Relaxed point defects in Ba3Mo2O9 (R-3c)

Each is one defect in a periodic cell, named by the atoms that it adds and removes. Nearby atoms may have rearranged, and its site needn't be the most stable one. Unless it was free, the lattice is the bulk crystal's, which may come from another functional.

Sb in place of one O atom (Ba12Mo8O35Sb, charge -1), loosely relaxed in r2SCAN:
56
Lattice="-5.0657 -8.774 0 -10.1313 0 0 0 -5.8493 -9.2916" pbc="T T T"
Mo -5.21 -8.743 -8.953
O -5.937 -10.251 -8.283
O -8.491 -5.787 -8.265
O -5.901 -13.261 -8.154
Ba -13.467 -11.674 -8.181
O -10.901 -10.446 -8.069
Ba -8.529 -8.836 -8.149
O -3.615 -8.795 -8.091
O -6.016 -7.376 -8.146
O -10.841 -13.031 -8.02
O -8.648 -11.721 -8.017
O -10.947 -7.275 -8.036
Ba -3.407 -5.794 -7.993
Mo -10.036 -5.844 -7.357
Mo -10.132 -11.707 -6.571
Ba -6.689 -11.727 -6.082
O -9.248 -7.207 -6.066
O -9.338 -4.607 -5.974
Ba -6.821 -5.886 -5.865
O -1.447 -5.896 -5.885
O -11.773 -11.722 -5.848
O -9.356 -10.268 -5.845
O -4.231 -10.219 -5.762
O -6.682 -8.851 -5.826
Ba -11.766 -8.703 -5.794
O -4.26 -7.387 -5.78
O -4.226 -4.319 -5.795
Mo -5.083 -8.815 -5.025
Mo -10.096 -5.886 -4.417
O -10.863 -7.387 -3.667
O -8.379 -5.92 -3.71
O -5.783 -9.996 -3.56
Ba -8.408 -8.735 -3.585
O -5.813 -7.484 -3.593
Ba -3.495 -6.018 -3.587
Ba -8.206 -2.818 -3.558
O -13.679 -8.781 -3.539
O -5.789 -4.305 -3.398
O -3.418 -2.736 -3.428
O -10.898 -10.286 -3.295
Sb -11.067 -4.112 -3.089
Mo -4.948 -2.939 -2.588
Mo -5.056 -8.8 -2.088
O -6.693 -8.753 -1.333
O -4.279 -7.353 -1.349
Ba -6.771 -5.849 -1.279
O -9.334 -1.413 -1.284
Ba -11.78 -8.787 -1.226
O -4.279 -4.16 -1.164
O -6.583 -2.944 -1.125
O -9.279 -7.323 -0.97
O -11.73 -5.972 -0.99
O -9.269 -4.548 -0.978
O -4.372 -1.614 -1.034
Ba -1.907 -2.611 -0.684
Mo -10.115 -5.926 -0.214

Sb in place of one O atom (Ba12Mo8O35Sb, charge +1), loosely relaxed in r2SCAN:
56
Lattice="-5.0657 -8.774 0 -10.1313 0 0 0 -5.8493 -9.2916" pbc="T T T"
Mo -5.227 -8.727 -8.959
O -8.585 -5.793 -8.3
Ba -13.5 -11.609 -8.207
O -8.692 -11.599 -8.204
O -5.966 -10.195 -8.229
Ba -8.555 -8.769 -8.216
O -6.012 -7.326 -8.184
O -5.965 -13.154 -8.068
O -10.87 -13.008 -8.082
O -10.94 -10.411 -8.089
O -3.623 -8.765 -8.104
Ba -3.426 -5.797 -8.022
O -11.059 -7.134 -7.849
Mo -10.049 -5.69 -7.329
Mo -10.135 -11.594 -6.636
Ba -6.721 -11.629 -5.971
O -9.278 -7.164 -5.996
O -9.255 -4.61 -5.969
O -4.204 -4.239 -5.955
O -11.741 -11.663 -5.861
O -9.3 -10.221 -5.88
O -6.697 -8.754 -5.83
Ba -11.885 -8.747 -5.825
O -4.231 -7.341 -5.756
Ba -6.754 -5.818 -5.847
O -4.258 -10.157 -5.734
O -1.413 -5.719 -5.569
Mo -5.119 -8.74 -5.01
Mo -9.999 -6.204 -4.445
O -5.8 -9.964 -3.56
O -10.768 -7.595 -3.62
O -5.801 -7.456 -3.578
O -8.451 -5.968 -3.562
Ba -8.173 -2.749 -3.619
Ba -8.334 -8.919 -3.462
O -13.666 -8.771 -3.491
Ba -3.466 -6.01 -3.532
O -5.801 -4.369 -3.404
O -3.336 -2.981 -3.447
O -10.804 -10.386 -3.329
Sb -10.837 -4.258 -2.968
Mo -4.899 -3.039 -2.597
Mo -5.044 -8.807 -2.069
Ba -11.797 -8.873 -1.267
O -6.68 -8.765 -1.295
O -4.313 -7.355 -1.31
O -9.356 -1.44 -1.258
Ba -6.757 -5.848 -1.22
O -9.648 -4.486 -1.249
O -9.31 -7.333 -1.063
O -4.298 -4.214 -1.133
O -6.583 -2.972 -1.135
O -4.338 -1.667 -1.092
O -11.801 -6.074 -1.01
Ba -1.845 -2.611 -0.634
Mo -10.185 -6.029 -0.244

Sb in place of one O atom (Ba12Mo8O35Sb, charge +3), loosely relaxed in r2SCAN:
56
Lattice="-5.0657 -8.774 0 -10.1313 0 0 0 -5.8493 -9.2916" pbc="T T T"
Mo -5.237 -8.737 -8.96
O -10.975 -12.926 -8.329
Ba -13.512 -11.603 -8.335
O -8.659 -11.619 -8.278
O -6.033 -10.146 -8.206
Ba -8.547 -8.687 -8.216
O -5.989 -7.296 -8.205
O -10.874 -10.371 -8.095
O -3.625 -8.776 -8.113
O -8.592 -5.705 -8.091
O -5.973 -13.079 -8.037
Ba -3.452 -5.873 -8.036
O -11.036 -7.098 -7.878
Mo -10.156 -5.634 -7.27
Mo -10.234 -11.52 -6.656
O -4.323 -4.254 -6.138
O -9.251 -7.244 -5.952
O -11.815 -11.678 -5.887
Ba -6.79 -11.637 -5.896
Ba -6.749 -5.83 -5.866
O -9.332 -10.264 -5.832
O -6.733 -8.804 -5.756
Ba -11.959 -8.732 -5.824
O -4.296 -7.383 -5.758
O -4.288 -10.201 -5.744
O -9.431 -4.64 -5.743
O -1.429 -5.895 -5.621
Mo -5.129 -8.807 -4.989
Mo -9.926 -6.327 -4.494
O -8.423 -6.027 -3.583
Ba -3.516 -6.01 -3.628
Ba -8.214 -2.769 -3.57
O -5.771 -10.061 -3.507
O -13.657 -8.799 -3.514
O -10.839 -7.479 -3.523
O -5.768 -7.51 -3.522
O -10.81 -10.385 -3.372
Ba -8.275 -8.975 -3.394
O -5.805 -4.365 -3.417
O -3.318 -3.059 -3.402
Sb -10.826 -4.469 -2.694
Mo -4.922 -3.025 -2.603
Mo -4.987 -8.777 -2.04
Ba -11.779 -8.862 -1.256
O -4.172 -7.359 -1.301
Ba -6.69 -5.825 -1.253
O -11.669 -5.672 -1.281
O -9.344 -4.488 -1.287
O -6.608 -8.706 -1.245
O -9.294 -7.31 -1.164
O -6.567 -2.925 -1.163
O -9.302 -1.418 -1.239
O -4.351 -4.217 -1.112
O -4.317 -1.649 -1.116
Ba -1.868 -2.526 -0.646
Mo -10.011 -6.02 -0.236

Sb in place of one O atom (Ba12Mo8O35Sb, atomic moments summing to 0.8 μB), loosely relaxed in r2SCAN:
56
Lattice="-5.0657 -8.774 0 -10.1313 0 0 0 -5.8493 -9.2916" pbc="T T T"
Mo -5.236 -8.745 -8.962
O -5.97 -10.231 -8.259
O -8.531 -5.807 -8.257
Ba -13.491 -11.641 -8.182
Ba -8.563 -8.799 -8.184
O -6.02 -7.353 -8.179
O -5.931 -13.213 -8.121
O -8.667 -11.668 -8.121
O -10.918 -10.432 -8.084
O -3.638 -8.791 -8.099
O -10.849 -13.027 -8.04
Ba -3.419 -5.797 -7.992
O -10.986 -7.218 -7.948
Mo -10.052 -5.767 -7.338
Mo -10.125 -11.657 -6.606
Ba -6.695 -11.698 -6.006
O -9.277 -7.178 -5.99
O -9.321 -4.59 -5.969
O -11.749 -11.682 -5.861
O -9.303 -10.254 -5.874
Ba -6.804 -5.864 -5.852
O -4.214 -4.284 -5.865
O -6.677 -8.802 -5.848
Ba -11.8 -8.711 -5.807
O -4.232 -7.366 -5.772
O -1.458 -5.807 -5.778
O -4.238 -10.193 -5.749
Mo -5.093 -8.777 -5.029
Mo -10.073 -6.016 -4.426
O -8.381 -5.936 -3.673
O -5.805 -9.972 -3.576
Ba -8.366 -8.792 -3.562
O -10.849 -7.456 -3.637
O -5.786 -7.466 -3.599
Ba -3.457 -6.013 -3.563
Ba -8.141 -2.763 -3.606
O -13.668 -8.787 -3.515
O -5.77 -4.328 -3.407
O -3.318 -2.912 -3.442
O -10.793 -10.333 -3.328
Sb -10.896 -4.192 -2.911
Mo -4.881 -2.991 -2.603
Mo -5.051 -8.803 -2.086
Ba -11.792 -8.842 -1.254
O -6.692 -8.744 -1.333
O -4.298 -7.358 -1.332
Ba -6.775 -5.846 -1.272
O -9.354 -1.428 -1.275
O -9.505 -4.522 -1.154
O -4.283 -4.19 -1.152
O -6.581 -2.966 -1.145
O -4.356 -1.648 -1.073
O -9.301 -7.332 -1.019
O -11.794 -6.057 -0.971
Ba -1.896 -2.573 -0.645
Mo -10.165 -5.99 -0.23

Sb in place of one O atom (Ba12Mo8O35Sb, charge +2, atomic moments summing to 0.9 μB), loosely relaxed in r2SCAN:
56
Lattice="-5.0657 -8.774 0 -10.1313 0 0 0 -5.8493 -9.2916" pbc="T T T"
Mo -5.225 -8.727 -8.938
Ba -13.459 -11.62 -8.351
O -10.928 -12.955 -8.178
O -8.648 -11.657 -8.177
O -10.881 -10.376 -8.186
O -6.012 -10.143 -8.188
Ba -8.547 -8.744 -8.216
O -5.973 -7.296 -8.169
O -3.602 -8.786 -8.118
Ba -3.474 -5.791 -8.053
O -8.591 -5.725 -8.126
O -5.95 -13.074 -8.032
O -11.058 -7.088 -7.903
Mo -10.143 -5.648 -7.28
Mo -10.186 -11.65 -6.671
O -9.275 -7.261 -5.998
O -11.809 -11.67 -5.933
Ba -6.785 -11.618 -5.917
O -9.341 -10.283 -5.92
Ba -11.935 -8.787 -5.897
Ba -6.773 -5.842 -5.869
O -4.295 -4.3 -5.945
O -4.277 -7.391 -5.766
O -9.4 -4.673 -5.762
O -4.294 -10.202 -5.729
O -6.729 -8.791 -5.741
O -1.427 -5.903 -5.621
Mo -5.118 -8.79 -4.98
Mo -9.945 -6.383 -4.497
O -8.425 -6.118 -3.602
Ba -3.507 -5.998 -3.627
Ba -8.186 -2.728 -3.577
O -5.78 -10.025 -3.49
O -13.661 -8.791 -3.508
O -10.871 -7.524 -3.533
O -5.755 -7.48 -3.524
Ba -8.282 -8.983 -3.377
O -5.848 -4.35 -3.389
O -3.342 -3.038 -3.394
O -10.814 -10.371 -3.338
Sb -10.797 -4.442 -2.791
Mo -4.935 -3.029 -2.582
Mo -4.993 -8.762 -2.035
O -11.715 -5.568 -1.384
O -9.316 -4.443 -1.402
O -4.176 -7.344 -1.295
Ba -11.772 -8.824 -1.202
O -6.619 -8.69 -1.245
Ba -6.748 -5.816 -1.215
O -9.309 -1.397 -1.228
O -9.368 -7.306 -1.114
O -4.373 -4.218 -1.109
O -6.569 -2.896 -1.123
O -4.307 -1.653 -1.097
Ba -1.847 -2.563 -0.669
Mo -10.054 -5.928 -0.263
